Relaxed structures from a DFT study of an adlayer of EtCp on Al/Co-terminated CoAl(110)

They can include metastable forms and reference structures, such as a clean host or a free molecule. Learned potentials proposed many of the starting structures, and made any amorphous part.

A slab (Al32C21Co32H27), relaxed in rev-vdW-DF2 with the first 32 atoms held:
112
Lattice="9.8332 0 0 -3.2777 9.2708 0 0 0 25" pbc="T T F"
Al 0 0 6
Co 2.458 0 6
Al 4.917 0 6
Co 7.375 0 6
Co -0.819 2.318 6
Al 1.639 2.318 6
Co 4.097 2.318 6
Al 6.555 2.318 6
Al -1.639 4.635 6
Co 0.819 4.635 6
Al 3.278 4.635 6
Co 5.736 4.635 6
Co -2.458 6.953 6
Al 0 6.953 6
Co 2.458 6.953 6
Al 4.917 6.953 6
Co 0.819 1.159 8.007
Al 3.278 1.159 8.007
Co 5.736 1.159 8.007
Al 8.194 1.159 8.007
Al 0 3.477 8.007
Co 2.458 3.477 8.007
Al 4.917 3.477 8.007
Co 7.375 3.477 8.007
Co -0.819 5.794 8.007
Al 1.639 5.794 8.007
Co 4.097 5.794 8.007
Al 6.555 5.794 8.007
Al -1.639 8.112 8.007
Co 0.819 8.112 8.007
Al 3.278 8.112 8.007
Co 5.736 8.112 8.007
Al 0.012 0.003 10.031
Co 7.363 0.016 9.976
Al 1.644 2.325 10.024
Co 4.098 2.314 10.01
Al 6.55 2.313 10.03
Co 9.004 2.318 9.99
Co 0.817 4.642 9.992
Al 3.272 4.63 10.027
Co 5.743 4.617 9.982
Al 8.178 4.633 10.031
Al 4.917 6.947 9.967
Co -2.437 6.952 10.024
Co 2.446 6.956 9.989
Co -0.817 9.266 10.049
Al 0.004 6.962 10.051
Al 1.651 9.263 10.055
Co 4.143 5.835 11.901
Co 5.663 8.049 11.889
Al 3.344 1.118 12.006
Al 8.261 1.099 11.986
Co 0.82 1.293 12.046
Al -0.052 3.523 11.98
Al 4.866 3.533 12.041
Co -0.814 5.794 12.01
Al 1.69 5.759 12.043
Al 3.284 8.115 12.034
Co 5.769 1.21 12.09
Co 7.321 3.43 12.058
Co 2.406 3.454 12.069
Al 6.558 5.774 12.069
Co 0.854 8.05 12.097
Al -1.748 8.163 12.124
C 2.103 1.883 13.685
C 7.163 1.951 13.736
C 0.022 5.855 13.876
C -1.318 6.374 13.942
H 2.942 1.244 14.025
H 8.067 1.381 14.03
C 0.981 7.01 13.967
C 0.157 8.205 14.016
C 7.153 3.375 14.116
C -1.278 7.836 14.115
C 0.79 1.417 14.207
C 5.884 1.369 14.172
C 2.259 3.27 14.205
H 0.548 0.371 14.32
H 0.28 4.9 14.332
H 3.244 3.695 14.384
H 8.08 3.855 14.437
H 7.7 5.812 14.396
H 5.84 0.333 14.51
H 0.535 9.06 14.58
H 2.935 7.663 14.687
H 2.696 5.935 14.752
C 5.954 3.573 14.933
C 2.175 6.894 14.914
H -1.871 8.254 14.934
C 5.234 2.397 14.962
H 5.218 5.588 14.963
C 0.39 2.338 15.241
C 1.255 3.42 15.225
H 4.325 2.234 15.54
H 8.641 0.005 15.746
C 5.64 4.84 15.67
H 1.256 4.213 15.975
H 6.589 5.283 16.025
H 8.232 2.477 16.1
C -0.614 2.043 16.328
C 1.731 7.029 16.377
C 9.034 0.549 16.621
H 3.709 4.309 16.564
H 0.933 6.31 16.623
H 1.337 8.037 16.576
H 0.152 0.074 16.908
C 4.704 4.664 16.866
H 2.574 6.851 17.062
H -0.274 2.555 17.244
H 8.318 0.405 17.444
H 4.572 5.619 17.396
H 5.116 3.933 17.579

A slab (Al32C21Co32H27), relaxed in rev-vdW-DF2 with the first 32 atoms held:
112
Lattice="9.8332 0 0 -3.2777 9.2708 0 0 0 25" pbc="T T F"
Al 0 0 6
Co 2.458 0 6
Al 4.917 0 6
Co 7.375 0 6
Co -0.819 2.318 6
Al 1.639 2.318 6
Co 4.097 2.318 6
Al 6.555 2.318 6
Al -1.639 4.635 6
Co 0.819 4.635 6
Al 3.278 4.635 6
Co 5.736 4.635 6
Co -2.458 6.953 6
Al 0 6.953 6
Co 2.458 6.953 6
Al 4.917 6.953 6
Co 0.819 1.159 8.007
Al 3.278 1.159 8.007
Co 5.736 1.159 8.007
Al 8.194 1.159 8.007
Al 0 3.477 8.007
Co 2.458 3.477 8.007
Al 4.917 3.477 8.007
Co 7.375 3.477 8.007
Co -0.819 5.794 8.007
Al 1.639 5.794 8.007
Co 4.097 5.794 8.007
Al 6.555 5.794 8.007
Al -1.639 8.112 8.007
Co 0.819 8.112 8.007
Al 3.278 8.112 8.007
Co 5.736 8.112 8.007
Al 0.012 0.003 10.031
Co 7.363 0.016 9.976
Al 1.644 2.325 10.024
Co 4.098 2.315 10.01
Al 6.55 2.313 10.03
Co 9.005 2.318 9.99
Co 0.817 4.642 9.991
Al 3.272 4.63 10.027
Co 5.743 4.618 9.982
Al 8.179 4.633 10.031
Al 4.918 6.947 9.967
Co -2.437 6.952 10.024
Co 2.446 6.957 9.99
Co -0.817 9.266 10.049
Al 0.004 6.962 10.05
Al 1.651 9.264 10.055
Co 4.144 5.835 11.901
Co 5.663 8.049 11.89
Al 3.345 1.119 12.006
Al 8.261 1.099 11.986
Co 0.821 1.294 12.046
Al -0.051 3.523 11.98
Al 4.867 3.534 12.04
Co -0.812 5.794 12.009
Al 1.69 5.76 12.043
Al 3.284 8.115 12.035
Co 5.77 1.212 12.092
Co 7.323 3.43 12.058
Co 2.407 3.455 12.069
Al 6.559 5.774 12.068
Co 0.854 8.052 12.097
Al -1.747 8.164 12.124
C 2.109 1.891 13.684
C 7.162 1.948 13.737
C 0.026 5.858 13.875
C -1.315 6.372 13.941
H 2.95 1.253 14.024
H 8.064 1.373 14.032
C 0.982 7.016 13.968
C 0.153 8.207 14.017
C 7.159 3.372 14.116
C -1.281 7.834 14.114
C 0.798 1.422 14.207
C 5.88 1.373 14.174
C 2.264 3.277 14.204
H 0.559 0.375 14.321
H 0.287 4.904 14.33
H 3.248 3.704 14.382
H 8.089 3.848 14.436
H 7.706 5.807 14.395
H 5.83 0.337 14.512
H 0.528 9.064 14.581
H 2.933 7.674 14.689
H 2.701 5.946 14.752
C 5.962 3.577 14.934
C 2.176 6.902 14.914
H -1.875 8.249 14.934
C 5.237 2.405 14.965
H 5.243 5.598 14.962
C 0.396 2.342 15.242
C 1.26 3.426 15.225
H 4.327 2.247 15.543
C 5.656 4.847 15.671
H 8.665 -0.001 15.759
H 1.26 4.218 15.975
H 6.607 5.282 16.03
H 8.236 2.469 16.097
C -0.606 2.045 16.329
C 1.732 7.033 16.378
C 9.055 0.552 16.631
H 3.716 4.33 16.555
H 0.935 6.313 16.621
H 1.336 8.04 16.579
H 0.178 0.087 16.919
C 4.713 4.679 16.863
H 2.574 6.856 17.062
H -0.271 2.567 17.242
H 4.584 5.636 17.389
H 8.341 0.406 17.455
H 5.115 3.947 17.579

A slab (Al32C28Co32H36), relaxed in rev-vdW-DF2 with the first 32 atoms held:
128
Lattice="9.8332 0 0 -3.2777 9.2708 0 0 0 25" pbc="T T F"
Al 0 0 6
Co 2.458 0 6
Al 4.917 0 6
Co 7.375 0 6
Co -0.819 2.318 6
Al 1.639 2.318 6
Co 4.097 2.318 6
Al 6.555 2.318 6
Al -1.639 4.635 6
Co 0.819 4.635 6
Al 3.278 4.635 6
Co 5.736 4.635 6
Co -2.458 6.953 6
Al 0 6.953 6
Co 2.458 6.953 6
Al 4.917 6.953 6
Co 0.819 1.159 8.007
Al 3.278 1.159 8.007
Co 5.736 1.159 8.007
Al 8.194 1.159 8.007
Al 0 3.477 8.007
Co 2.458 3.477 8.007
Al 4.917 3.477 8.007
Co 7.375 3.477 8.007
Co -0.819 5.794 8.007
Al 1.639 5.794 8.007
Co 4.097 5.794 8.007
Al 6.555 5.794 8.007
Al -1.639 8.112 8.007
Co 0.819 8.112 8.007
Al 3.278 8.112 8.007
Co 5.736 8.112 8.007
Al 0.013 0.004 10.039
Co 2.461 0.004 9.999
Co 7.38 0.003 9.993
Al 1.639 2.313 10.024
Co 4.096 2.313 9.999
Al 6.552 2.308 10.019
Co 9.011 2.315 10.004
Al -1.632 4.632 10.04
Co 0.825 4.638 9.993
Al 3.291 4.64 10.039
Co 5.739 4.639 9.999
Al -0.003 6.943 10.019
Al 4.917 6.948 10.024
Co 7.373 6.948 9.999
Co 2.456 6.95 10.004
Al 1.646 9.268 10.04
Al 3.346 1.097 12.001
Al 8.275 1.107 11.996
Co 2.432 3.446 12.024
Co 7.309 3.418 12.029
Al -0.038 3.512 11.993
Al 4.871 3.508 11.994
Al 1.72 5.742 11.996
Al 6.624 5.732 12.001
Al -1.684 8.144 11.994
Co 0.754 8.054 12.029
Al 3.24 8.148 11.993
Co 5.709 8.082 12.024
Co 0.863 1.247 12.101
Co 5.77 1.195 12.082
Co -0.786 5.831 12.083
Co 4.141 5.882 12.101
C 2.117 1.798 13.725
C 7.123 1.95 13.686
C 5.395 6.433 13.725
C 0.568 6.585 13.686
H 2.95 1.132 14.033
H 8.063 1.448 14.001
H 6.227 5.766 14.033
H 1.508 6.082 14.001
C 2.343 3.22 14.07
C 7.018 3.369 14.088
C 5.621 7.855 14.07
C 0.464 8.004 14.088
C 5.903 1.286 14.181
C -0.653 5.922 14.182
C 0.796 1.445 14.258
H 3.361 3.501 14.334
C 4.073 6.081 14.258
H 6.64 8.135 14.333
H 7.904 3.923 14.378
H 1.351 8.557 14.377
H 5.971 0.241 14.475
H 0.545 0.429 14.539
H -0.586 4.877 14.476
H 3.821 5.065 14.54
C 5.873 3.441 14.981
C 1.294 3.568 15.004
C -0.681 8.077 14.98
C 4.573 8.204 15.004
C 5.263 2.211 15.098
C 0.398 2.53 15.146
C -1.293 6.849 15.098
C 3.676 7.167 15.146
H 5.615 4.311 15.584
H 1.275 4.485 15.596
H -0.939 8.948 15.583
H 4.554 9.121 15.595
H 8.264 2.035 15.948
H 1.709 6.674 15.949
H 3.954 0.793 16.029
H 7.22 5.438 16.026
C 4.343 1.804 16.217
C -2.212 6.443 16.217
C -0.586 2.406 16.277
H 3.467 2.47 16.293
C 2.692 7.045 16.278
H 6.753 7.118 16.3
H -0.771 3.406 16.706
H 2.508 8.046 16.706
H 0.118 0.457 16.99
H 3.395 5.096 16.992
C -0.05 1.474 17.378
C 3.228 6.114 17.379
H 5.961 1.13 17.53
H -0.595 5.747 17.52
C 5.085 1.798 17.565
C -1.465 6.422 17.562
H 0.908 1.846 17.773
H 5.446 2.806 17.818
H 4.187 6.485 17.773
H -1.093 7.425 17.82
H 9.069 1.401 18.213
H 2.514 6.043 18.215
H 4.424 1.453 18.375
H -2.126 6.079 18.373

A slab (Al32C28Co32H36), relaxed in rev-vdW-DF2 with the first 32 atoms held:
128
Lattice="9.8332 0 0 -3.2777 9.2708 0 0 0 25" pbc="T T F"
Al 0 0 6
Co 2.458 0 6
Al 4.917 0 6
Co 7.375 0 6
Co -0.819 2.318 6
Al 1.639 2.318 6
Co 4.097 2.318 6
Al 6.555 2.318 6
Al -1.639 4.635 6
Co 0.819 4.635 6
Al 3.278 4.635 6
Co 5.736 4.635 6
Co -2.458 6.953 6
Al 0 6.953 6
Co 2.458 6.953 6
Al 4.917 6.953 6
Co 0.819 1.159 8.007
Al 3.278 1.159 8.007
Co 5.736 1.159 8.007
Al 8.194 1.159 8.007
Al 0 3.477 8.007
Co 2.458 3.477 8.007
Al 4.917 3.477 8.007
Co 7.375 3.477 8.007
Co -0.819 5.794 8.007
Al 1.639 5.794 8.007
Co 4.097 5.794 8.007
Al 6.555 5.794 8.007
Al -1.639 8.112 8.007
Co 0.819 8.112 8.007
Al 3.278 8.112 8.007
Co 5.736 8.112 8.007
Al 0.013 0.004 10.039
Co 2.461 0.003 9.999
Co 7.38 0.002 9.993
Al 1.639 2.313 10.024
Co 4.096 2.313 9.999
Al 6.552 2.308 10.019
Co 9.011 2.314 10.004
Al -1.631 4.632 10.04
Co 0.825 4.638 9.993
Al 3.291 4.639 10.039
Co 5.739 4.639 9.999
Al -0.003 6.943 10.019
Co 2.456 6.95 10.004
Al 4.917 6.948 10.024
Co 7.374 6.948 9.999
Al 1.646 9.268 10.04
Al 3.347 1.097 12.001
Al 8.275 1.106 11.996
Co 2.432 3.446 12.024
Co 7.31 3.418 12.029
Al -0.037 3.512 11.993
Al 4.872 3.508 11.994
Al 1.72 5.742 11.996
Al 6.624 5.732 12.001
Al -1.684 8.143 11.994
Co 0.754 8.053 12.029
Al 3.241 8.147 11.993
Co 5.71 8.081 12.024
Co 0.863 1.246 12.101
Co 5.77 1.195 12.083
Co -0.785 5.83 12.083
Co 4.141 5.881 12.101
C 2.117 1.798 13.725
C 7.124 1.949 13.686
C 5.395 6.433 13.725
C 0.568 6.584 13.686
H 2.95 1.131 14.032
H 8.063 1.446 14.001
H 6.228 5.766 14.032
H 1.508 6.081 14.001
C 2.343 3.22 14.069
C 7.02 3.368 14.087
C 5.621 7.855 14.07
C 0.465 8.003 14.087
C 5.902 1.286 14.181
C -0.653 5.922 14.181
C 0.796 1.444 14.257
H 3.361 3.499 14.335
C 4.074 6.079 14.257
H 6.639 8.135 14.335
H 7.907 3.92 14.379
H 1.352 8.556 14.378
H 5.969 0.241 14.475
H 0.546 0.428 14.539
H -0.586 4.877 14.475
H 3.824 5.063 14.539
C 5.874 3.441 14.979
C 1.294 3.568 15.004
C -0.681 8.077 14.979
C 4.572 8.203 15.004
C 5.263 2.213 15.097
C 0.398 2.53 15.145
C -1.293 6.848 15.097
C 3.675 7.165 15.145
H 5.616 4.311 15.582
H 1.275 4.484 15.596
H -0.939 8.947 15.582
H 4.552 9.119 15.596
H 8.266 2.03 15.949
H 1.71 6.666 15.949
H 3.939 0.804 16.023
H 7.214 5.441 16.023
C 4.344 1.807 16.216
C -2.211 6.443 16.217
C -0.586 2.405 16.277
H 3.478 2.485 16.303
C 2.692 7.04 16.277
H 6.758 7.123 16.305
H -0.773 3.405 16.705
H 2.505 8.04 16.706
H 0.124 0.459 16.993
H 3.4 5.093 16.992
C -0.047 1.476 17.38
C 3.231 6.11 17.379
H 5.962 1.101 17.512
H -0.593 5.732 17.51
C 5.095 1.779 17.559
C -1.459 6.411 17.559
H 0.911 1.851 17.773
H 5.47 2.78 17.82
H 4.189 6.484 17.772
H -1.082 7.411 17.82
H 9.072 1.403 18.215
H 2.517 6.037 18.214
H 4.435 1.434 18.371
H -2.12 6.067 18.37

A slab (Al32C28Co32H36), relaxed in rev-vdW-DF2 with the first 32 atoms held:
128
Lattice="9.8332 0 0 -3.2777 9.2708 0 0 0 25" pbc="T T F"
Al 0 0 6
Co 2.458 0 6
Al 4.917 0 6
Co 7.375 0 6
Co -0.819 2.318 6
Al 1.639 2.318 6
Co 4.097 2.318 6
Al 6.555 2.318 6
Al -1.639 4.635 6
Co 0.819 4.635 6
Al 3.278 4.635 6
Co 5.736 4.635 6
Co -2.458 6.953 6
Al 0 6.953 6
Co 2.458 6.953 6
Al 4.917 6.953 6
Co 0.819 1.159 8.007
Al 3.278 1.159 8.007
Co 5.736 1.159 8.007
Al 8.194 1.159 8.007
Al 0 3.477 8.007
Co 2.458 3.477 8.007
Al 4.917 3.477 8.007
Co 7.375 3.477 8.007
Co -0.819 5.794 8.007
Al 1.639 5.794 8.007
Co 4.097 5.794 8.007
Al 6.555 5.794 8.007
Al -1.639 8.112 8.007
Co 0.819 8.112 8.007
Al 3.278 8.112 8.007
Co 5.736 8.112 8.007
Al 0 0.005 10.016
Co 2.459 0.005 10.001
Co 7.376 0.005 9.997
Al 1.634 2.325 10.037
Co 4.096 2.312 10
Al 6.546 2.323 10.043
Co 9.007 2.317 9.999
Co 0.821 4.64 9.997
Al 3.278 4.64 10.016
Co 5.737 4.64 10
Al 8.187 4.633 10.026
Co 7.373 6.947 10.001
Al -0.009 6.959 10.043
Co 2.451 6.952 9.999
Al 4.912 6.96 10.037
Al 1.631 9.268 10.026
Al 3.198 1.214 12.005
Al 8.108 1.212 11.991
Al 0.043 3.449 11.989
Al 4.96 3.446 11.996
Co 2.528 3.537 12.039
Al 1.553 5.848 11.992
Al 6.475 5.85 12.004
Al -1.595 8.082 11.996
Al 3.321 8.084 11.989
Co 5.806 8.172 12.039
Co 0.786 1.123 12.056
Co 5.698 1.083 12.055
Co 7.402 3.524 12.095
Co -0.858 5.718 12.055
Co 4.064 5.758 12.056
Co 0.846 8.159 12.096
C 9.24 0.341 13.664
C 4.367 0.416 13.716
C 2.684 4.976 13.665
C 7.645 5.052 13.717
H 8.301 0.848 13.98
H 3.551 1.102 14.032
H 1.746 5.483 13.981
H 6.829 5.737 14.032
C 5.718 0.842 14.128
C 0.624 1.035 14.137
C 2.803 3.58 14.124
C -0.838 5.477 14.129
C 3.902 5.67 14.137
C 6.081 8.215 14.123
C 7.472 3.667 14.2
C 0.917 8.302 14.2
H 5.905 1.872 14.408
H 0.53 2.086 14.403
H 1.927 3.001 14.393
H -0.649 6.506 14.409
H 3.808 6.722 14.403
H 5.205 7.636 14.393
H 6.467 3.37 14.492
H -0.087 8.005 14.492
C 3.93 3.553 15.038
C -0.357 4.444 15.026
C -2.625 8.189 15.038
C 2.921 9.08 15.025
C 1.252 0.16 15.113
C 8.568 3.413 15.13
C 4.53 4.795 15.113
C 2.013 8.049 15.129
H 0.546 4.519 15.634
H 3.825 9.156 15.633
H 4.167 2.703 15.678
H -2.388 7.338 15.678
H 8.605 1.353 15.837
H 2.047 5.99 15.838
H 3.181 0.299 16.121
H 6.46 4.934 16.12
C 2.141 0.651 16.226
H 2.186 1.751 16.175
C 8.611 2.382 16.225
C 5.419 5.286 16.225
H 5.465 6.386 16.174
C 2.058 7.019 16.225
H 3.023 7.129 16.749
H 6.489 2.377 16.755
H -0.26 2.495 16.752
H -0.062 7.02 16.764
C 7.468 2.516 17.238
C 0.919 7.158 17.242
C 1.62 0.246 17.613
C 4.899 4.882 17.613
H 7.477 3.503 17.721
H 4.872 3.79 17.732
H 0.932 8.147 17.723
H -1.683 8.425 17.732
H 0.599 0.621 17.776
H 3.879 5.258 17.777
H 7.561 1.749 18.022
H 1.014 6.393 18.029
H 2.268 0.655 18.404
H 5.548 5.29 18.404

A slab (Al32C28Co32H36), relaxed in rev-vdW-DF2 with the first 32 atoms held:
128
Lattice="9.8332 0 0 -3.2777 9.2708 0 0 0 25" pbc="T T F"
Al 0 0 6
Co 2.458 0 6
Al 4.917 0 6
Co 7.375 0 6
Co -0.819 2.318 6
Al 1.639 2.318 6
Co 4.097 2.318 6
Al 6.555 2.318 6
Al -1.639 4.635 6
Co 0.819 4.635 6
Al 3.278 4.635 6
Co 5.736 4.635 6
Co -2.458 6.953 6
Al 0 6.953 6
Co 2.458 6.953 6
Al 4.917 6.953 6
Co 0.819 1.159 8.007
Al 3.278 1.159 8.007
Co 5.736 1.159 8.007
Al 8.194 1.159 8.007
Al 0 3.477 8.007
Co 2.458 3.477 8.007
Al 4.917 3.477 8.007
Co 7.375 3.477 8.007
Co -0.819 5.794 8.007
Al 1.639 5.794 8.007
Co 4.097 5.794 8.007
Al 6.555 5.794 8.007
Al -1.639 8.112 8.007
Co 0.819 8.112 8.007
Al 3.278 8.112 8.007
Co 5.736 8.112 8.007
Al 0.002 0.008 10.023
Co 2.459 0.004 10.002
Co 7.38 0.005 9.997
Al 1.633 2.323 10.041
Co 4.096 2.31 9.999
Al 6.548 2.323 10.041
Co 9.008 2.318 10
Co 0.82 4.638 9.998
Al 3.277 4.638 10.015
Co 5.737 4.641 9.998
Al 8.187 4.634 10.025
Al -0.008 6.956 10.044
Co 2.453 6.95 9.998
Al 4.914 6.961 10.037
Co 7.375 6.95 10.001
Al 1.634 9.266 10.023
Co 5.707 1.078 12.047
Al 3.202 1.209 11.996
Al 8.115 1.217 11.994
Al 0.043 3.448 11.994
Al 4.96 3.444 11.99
Co 2.532 3.533 12.043
Al 1.555 5.843 11.988
Al 6.476 5.855 11.998
Al -1.593 8.081 11.999
Al 3.326 8.082 11.986
Co 5.806 8.176 12.047
Co 0.787 1.126 12.082
Co 7.395 3.524 12.085
Co -0.86 5.711 12.058
Co 4.068 5.754 12.052
Co 0.853 8.152 12.088
C 4.381 0.404 13.694
C 9.259 0.378 13.692
C 2.68 4.969 13.661
C 7.641 5.074 13.708
H 8.321 0.896 13.987
H 3.565 1.099 13.989
H 1.741 5.476 13.976
H 6.841 5.78 14.02
C 5.725 0.835 14.121
C 2.8 3.578 14.134
C -0.836 5.454 14.142
C 3.899 5.667 14.129
C 6.066 8.242 14.126
C 0.648 1.048 14.183
C 7.418 3.693 14.184
C 0.921 8.294 14.19
H 5.912 1.866 14.399
H 1.929 2.99 14.398
H -0.605 6.477 14.416
H 3.807 6.721 14.384
H 5.173 7.689 14.399
H 0.556 2.096 14.463
H 6.399 3.425 14.456
H -0.085 8 14.479
C -0.405 4.408 15.048
C -2.635 8.181 15.031
C 2.919 9.074 15.023
C 1.274 0.133 15.128
C 8.482 3.408 15.137
C 3.918 3.562 15.056
C 4.518 4.804 15.12
C 2.012 8.043 15.128
H -2.383 7.312 15.641
H 3.822 9.149 15.631
H 4.144 2.721 15.712
H 0.49 4.464 15.672
H 3.248 0.763 15.803
H 8.525 1.349 15.844
H 2.071 5.975 15.809
H 6.439 4.953 16.14
C 2.272 0.459 16.209
C 8.461 2.377 16.23
C 5.398 5.309 16.233
H 5.448 6.408 16.168
C 2.094 6.998 16.211
H 6.301 2.342 16.625
H 3.082 7.106 16.688
H -0.466 2.519 16.83
H 1.677 2.502 16.758
H -0.813 8.799 16.756
H 0.016 6.882 16.898
C 1.845 1.522 17.228
C 7.25 2.468 17.166
C 1.019 7.086 17.302
C 4.865 4.925 17.622
H 7.226 3.436 17.684
H 0.93 1.224 17.758
H 4.82 3.835 17.75
H 3.85 5.317 17.778
H 1.011 8.075 17.782
H 7.303 1.675 17.928
H 2.643 1.652 17.976
H 1.216 6.33 18.078
H 5.516 5.33 18.412
